Relaxed structures: P6/mmm TaB2(10-11) on R-3m CdCl2(0001)

9 cells of TaB2(10-11) on 9 of CdCl2(0001), with [5-4-1-6] along [41-50]; the film is strained by +2.2% and −4.6% in the plane and +0.8% along its normal. The learned potential PET-MAD placed the film on the substrate, for up to three pairs of terminations. DFT then relaxed up to 6 Å on each side of the interface, with the rest of the substrate held and the rest of the film rigid, and the same atoms of each slab alone.

The interface (108 B, 36 Cd, 72 Cl and 54 Ta atoms), relaxed in r2SCAN+rVV10:
270
Lattice="-1.9201 9.977 0 -11.5204 0 0 0 0 48" pbc="T T F"
Cl -9.603 1.107 6.817
Cl -5.763 1.107 6.817
Cl -1.923 1.107 6.817
Cl -11.523 4.432 6.817
Cl -7.683 4.432 6.817
Cl -3.843 4.432 6.817
Cl -9.603 7.758 6.817
Cl -5.763 7.758 6.817
Cl -1.923 7.758 6.817
Cd -7.682 -0.001 8.261
Cd -3.842 -0.001 8.261
Cd -0.002 -0.001 8.261
Cd -9.602 3.325 8.261
Cd -5.762 3.325 8.261
Cd -1.922 3.325 8.261
Cd -11.522 6.651 8.261
Cd -7.682 6.651 8.261
Cd -3.842 6.651 8.261
Cl -11.523 2.217 9.696
Cl -7.683 2.217 9.696
Cl -3.843 2.217 9.696
Cl -9.603 5.542 9.696
Cl -5.763 5.542 9.696
Cl -1.923 5.542 9.696
Cl -11.523 8.868 9.696
Cl -7.683 8.868 9.696
Cl -3.843 8.868 9.696
Cl -7.68 0 12.658
Cl -3.84 0 12.658
Cl 0 0 12.658
Cl -9.6 3.326 12.658
Cl -5.76 3.326 12.658
Cl -1.92 3.326 12.658
Cl -11.52 6.651 12.658
Cl -7.68 6.651 12.658
Cl -3.84 6.651 12.658
Cd -11.52 2.217 14.098
Cd -7.68 2.217 14.098
Cd -3.84 2.217 14.098
Cd -9.6 5.543 14.098
Cd -5.76 5.543 14.098
Cd -1.92 5.543 14.098
Cd -11.52 8.868 14.098
Cd -7.68 8.868 14.098
Cd -3.84 8.868 14.098
Cl -9.6 1.109 15.537
Cl -5.76 1.109 15.537
Cl -1.92 1.109 15.537
Cl -11.52 4.434 15.537
Cl -7.68 4.434 15.537
Cl -3.84 4.434 15.537
Cl -9.6 7.76 15.537
Cl -5.76 7.76 15.537
Cl -1.92 7.76 15.537
Cl -11.52 2.217 18.45
Cl -7.68 2.217 18.45
Cl -3.84 2.217 18.45
Cl -9.6 5.543 18.45
Cl -5.76 5.543 18.45
Cl -1.92 5.543 18.45
Cl -11.52 8.868 18.45
Cl -7.68 8.868 18.45
Cl -3.84 8.868 18.45
Cd -9.6 1.109 19.89
Cd -5.76 1.109 19.89
Cd -1.92 1.109 19.89
Cd -11.52 4.434 19.89
Cd -7.68 4.434 19.89
Cd -3.84 4.434 19.89
Cd -9.6 7.76 19.89
Cd -5.76 7.76 19.89
Cd -1.92 7.76 19.89
Cl -7.68 0 21.329
Cl -3.84 0 21.329
Cl 0 0 21.329
Cl -9.6 3.326 21.329
Cl -5.76 3.326 21.329
Cl -1.92 3.326 21.329
Cl -11.52 6.651 21.329
Cl -7.68 6.651 21.329
Cl -3.84 6.651 21.329
Cl -9.606 1.113 24.206
Cl -5.733 1.071 24.209
Cl -11.531 4.4 24.249
Cl -3.801 4.413 24.19
Cl -7.715 4.462 24.219
Cl -9.575 7.746 24.236
Cl -5.812 7.78 24.239
Cl -1.918 7.765 24.182
Cl -1.933 1.114 24.263
Cd -5.758 3.322 25.547
Cd -7.678 0.004 25.62
Cd -3.85 6.644 25.563
Cd -11.524 6.652 25.619
Cd -1.93 9.961 25.636
Cd -3.846 0.001 25.721
Cd -9.6 3.307 25.667
Cd -1.909 3.324 25.723
Cd -7.691 6.653 25.725
Cl -7.649 2.22 27.021
Cl -5.741 5.509 27.017
Cl -11.516 8.884 27.034
Cl -11.495 2.148 27.136
Cl -3.851 2.251 27.1
Cl -9.641 5.524 27.116
Cl -1.921 5.593 27.062
Cl -3.866 8.809 27.077
Cl -7.692 8.891 27.172
B -3.389 0.448 30.186
B -6.151 1.552 30.185
B -8.933 2.659 30.18
B -11.71 3.784 30.192
B -2.959 4.864 30.194
B -5.732 5.984 30.193
B -8.508 7.086 30.191
B -11.287 8.2 30.191
B -2.521 9.311 30.187
B -1.746 0.465 30.451
B -7.29 2.684 30.482
B -10.068 3.795 30.483
B -4.091 6.007 30.474
B -6.869 7.112 30.505
B -9.645 8.224 30.475
Ta -8.326 0.482 30.613
Ta -11.114 1.593 30.597
B -4.52 1.572 30.591
Ta -2.365 2.687 30.621
Ta -5.133 3.806 30.618
Ta -7.911 4.905 30.618
B -1.322 4.899 30.596
Ta -10.675 6.022 30.612
Ta -1.938 7.128 30.619
Ta -4.704 8.238 30.604
B -12.41 9.336 30.579
Ta -7.49 9.336 30.596
B -10.015 0.368 32.251
B -1.264 1.479 32.267
B -4.042 2.582 32.263
B -6.814 3.695 32.269
B -9.585 4.803 32.27
B -12.363 5.91 32.259
B -3.612 7.022 32.267
B -6.386 8.131 32.261
B -9.156 9.239 32.266
Ta -3.428 0.368 32.603
Ta -6.2 1.476 32.602
Ta -8.976 2.588 32.609
Ta -11.749 3.694 32.604
Ta -2.998 4.808 32.611
Ta -5.775 5.915 32.613
Ta -8.546 7.023 32.609
Ta -11.319 8.131 32.609
Ta -2.571 9.238 32.606
B -8.38 0.35 32.934
B -11.154 1.458 32.933
B -2.41 2.562 32.941
B -5.18 3.677 32.938
B -7.956 4.781 32.94
B -10.728 5.893 32.936
B -1.982 6.999 32.942
B -4.753 8.111 32.933
B -7.529 9.216 32.937
B -5.119 0.282 34.334
B -7.896 1.39 34.335
B -10.666 2.496 34.336
B -1.921 3.607 34.337
B -4.695 4.714 34.338
B -7.467 5.825 34.336
B -10.24 6.932 34.338
B -13.012 8.042 34.334
B -4.267 9.148 34.337
Ta -10.062 0.262 34.695
Ta -1.317 1.37 34.697
Ta -4.09 2.478 34.697
Ta -6.864 3.587 34.699
Ta -9.637 4.698 34.697
Ta -12.41 5.804 34.698
Ta -3.663 6.914 34.696
Ta -6.435 8.024 34.697
Ta -9.21 9.13 34.695
B -3.508 0.229 35.044
B -6.281 1.338 35.044
B -9.055 2.446 35.044
B -11.828 3.555 35.044
B -3.081 4.663 35.044
B -5.855 5.772 35.044
B -8.628 6.881 35.044
B -11.401 7.989 35.044
B -2.655 9.098 35.044
B -0.251 0.143 36.435
B -3.025 1.252 36.435
B -5.798 2.36 36.435
B -8.572 3.469 36.435
B -11.345 4.577 36.435
B -2.598 5.686 36.435
B -5.371 6.794 36.435
B -8.145 7.903 36.435
B -10.918 9.011 36.435
Ta -5.201 0.109 36.787
Ta -7.974 1.217 36.787
Ta -10.748 2.326 36.787
Ta -2.001 3.434 36.787
Ta -4.774 4.543 36.787
Ta -7.547 5.652 36.787
Ta -10.321 6.76 36.787
Ta -1.574 7.869 36.787
Ta -4.347 8.977 36.787
B -10.154 0.084 37.137
B -1.407 1.192 37.137
B -4.18 2.301 37.137
B -6.953 3.409 37.137
B -9.727 4.518 37.137
B -12.5 5.626 37.137
B -3.753 6.735 37.137
B -6.527 7.843 37.137
B -9.3 8.952 37.137
B -6.874 0.009 38.519
B -9.647 1.117 38.519
B -0.9 2.226 38.519
B -3.674 3.335 38.519
B -6.447 4.443 38.519
B -9.22 5.552 38.519
B -11.994 6.66 38.519
B -3.247 7.769 38.519
B -6.02 8.877 38.519
Ta -3.085 1.087 38.866
Ta -5.859 2.195 38.866
Ta -8.632 3.304 38.866
Ta -11.405 4.412 38.866
Ta -2.659 5.521 38.866
Ta -5.432 6.629 38.866
Ta -8.205 7.738 38.866
Ta -10.979 8.847 38.866
Ta -2.232 9.955 38.866
B -8.018 1.09 39.211
B -10.791 2.199 39.211
B -2.044 3.307 39.211
B -4.818 4.416 39.211
B -7.591 5.524 39.211
B -10.364 6.633 39.211
B -1.618 7.742 39.211
B -4.391 8.85 39.211
B -7.164 9.959 39.211
Ta -9.707 0.959 40.856
B -4.765 0.981 40.87
B -7.538 2.089 40.87
Ta -0.96 2.068 40.856
B -10.311 3.198 40.87
Ta -3.733 3.176 40.856
Ta -6.507 4.285 40.856
B -1.565 4.306 40.87
Ta -9.28 5.394 40.856
B -4.338 5.415 40.87
Ta -12.054 6.502 40.856
B -7.111 6.523 40.87
B -9.885 7.632 40.87
Ta -3.307 7.611 40.856
B -12.658 8.741 40.87
Ta -6.08 8.719 40.856
Ta -8.854 9.828 40.856
B -3.911 9.849 40.87
B -3.12 1.011 41.278
B -5.894 2.119 41.278
B -8.667 3.228 41.278
B -11.441 4.336 41.278
B -2.694 5.445 41.278
B -5.467 6.553 41.278
B -8.241 7.662 41.278
B -11.014 8.771 41.278
B -2.267 9.879 41.278

The strained slab of P6/mmm TaB2(10-11) alone (108 B and 54 Ta atoms), relaxed in r2SCAN+rVV10:
162
Lattice="-1.9201 9.977 0 -11.5204 0 0 0 0 25.6" pbc="T T F"
B -3.375 0.423 7.236
B -6.15 1.531 7.241
B -8.917 2.64 7.241
B -11.694 3.747 7.238
B -2.948 4.856 7.237
B -5.723 5.964 7.236
B -8.496 7.077 7.241
B -11.265 8.181 7.242
B -2.52 9.29 7.237
B -1.736 0.447 7.528
B -4.51 1.557 7.531
B -10.056 3.773 7.528
B -1.309 4.88 7.532
B -4.084 5.991 7.529
B -6.855 7.101 7.529
B -12.402 9.315 7.53
B -7.279 2.67 7.569
B -9.628 8.21 7.571
Ta -8.326 0.459 7.678
Ta -11.097 1.564 7.674
Ta -2.35 2.673 7.673
Ta -5.12 3.785 7.674
Ta -7.898 4.897 7.675
Ta -10.673 5.997 7.677
Ta -1.923 7.108 7.674
Ta -4.697 8.217 7.673
Ta -7.467 9.329 7.675
B -9.998 0.356 9.334
B -1.251 1.464 9.333
B -4.024 2.572 9.332
B -6.8 3.678 9.324
B -9.572 4.79 9.333
B -12.345 5.898 9.335
B -3.598 7.007 9.333
B -6.37 8.115 9.332
B -9.147 9.22 9.325
Ta -3.413 0.357 9.669
Ta -6.185 1.464 9.669
Ta -8.96 2.574 9.669
Ta -11.734 3.683 9.669
Ta -2.986 4.791 9.668
Ta -5.759 5.899 9.67
Ta -8.532 7.007 9.669
Ta -11.307 8.117 9.669
Ta -2.56 9.226 9.669
B -8.367 0.333 10.004
B -11.141 1.444 10.002
B -2.394 2.551 10.001
B -5.168 3.66 10
B -7.939 4.769 10.001
B -10.715 5.876 10.004
B -1.967 6.987 10.002
B -4.74 8.094 10.002
B -7.514 9.203 10
B -5.105 0.268 11.4
B -7.878 1.378 11.399
B -10.653 2.486 11.4
B -1.905 3.596 11.398
B -4.678 4.704 11.398
B -7.45 5.811 11.4
B -10.225 6.921 11.399
B -13 8.029 11.4
B -4.251 9.139 11.398
Ta -10.049 0.249 11.761
Ta -1.301 1.359 11.761
Ta -4.075 2.467 11.76
Ta -6.848 3.575 11.759
Ta -9.622 4.683 11.761
Ta -12.395 5.793 11.761
Ta -3.648 6.901 11.761
Ta -6.421 8.009 11.76
Ta -9.195 9.118 11.76
B -3.493 0.218 12.108
B -6.266 1.326 12.108
B -9.039 2.435 12.108
B -11.813 3.544 12.108
B -3.066 4.652 12.108
B -5.839 5.761 12.108
B -8.613 6.869 12.108
B -11.386 7.978 12.108
B -2.639 9.086 12.108
B -0.236 0.132 13.499
B -3.009 1.24 13.499
B -5.783 2.349 13.499
B -8.556 3.457 13.499
B -11.33 4.566 13.499
B -2.583 5.675 13.499
B -5.356 6.783 13.499
B -8.13 7.892 13.499
B -10.903 9 13.499
Ta -5.185 0.097 13.851
Ta -7.959 1.206 13.851
Ta -10.732 2.314 13.851
Ta -1.985 3.423 13.851
Ta -4.759 4.532 13.851
Ta -7.532 5.64 13.851
Ta -10.306 6.749 13.851
Ta -1.559 7.857 13.851
Ta -4.332 8.966 13.851
B -10.138 0.072 14.201
B -1.391 1.181 14.201
B -4.165 2.289 14.201
B -6.938 3.398 14.201
B -9.712 4.506 14.201
B -12.485 5.615 14.201
B -3.738 6.723 14.201
B -6.512 7.832 14.201
B -9.285 8.941 14.201
B -9.632 1.106 15.583
B -0.885 2.215 15.583
B -3.658 3.323 15.583
B -6.432 4.432 15.583
B -9.205 5.54 15.583
B -11.979 6.649 15.583
B -3.232 7.757 15.583
B -6.005 8.866 15.583
B -8.778 9.974 15.583
Ta -3.07 1.075 15.93
Ta -5.843 2.184 15.93
Ta -8.617 3.292 15.93
Ta -11.39 4.401 15.93
Ta -2.643 5.509 15.93
Ta -5.417 6.618 15.93
Ta -8.19 7.726 15.93
Ta -10.963 8.835 15.93
Ta -2.216 9.944 15.93
B -8.002 1.079 16.275
B -10.776 2.187 16.275
B -2.029 3.296 16.275
B -4.802 4.404 16.275
B -7.576 5.513 16.275
B -10.349 6.622 16.275
B -1.602 7.73 16.275
B -4.376 8.839 16.275
B -7.149 9.947 16.275
Ta -9.691 0.948 17.92
B -4.749 0.969 17.934
B -7.523 2.078 17.934
Ta -0.945 2.056 17.92
B -10.296 3.186 17.934
Ta -3.718 3.165 17.92
Ta -6.491 4.274 17.92
B -1.549 4.295 17.934
Ta -9.265 5.382 17.92
B -4.323 5.404 17.934
Ta -12.038 6.491 17.92
B -7.096 6.512 17.934
B -9.87 7.621 17.934
Ta -3.291 7.599 17.92
B -12.643 8.729 17.934
Ta -6.065 8.708 17.92
Ta -8.838 9.816 17.92
B -3.896 9.838 17.934
B -3.105 0.999 18.342
B -5.878 2.108 18.342
B -8.652 3.216 18.342
B -11.425 4.325 18.342
B -2.678 5.433 18.342
B -5.452 6.542 18.342
B -8.225 7.651 18.342
B -10.999 8.759 18.342
B -2.252 9.868 18.342
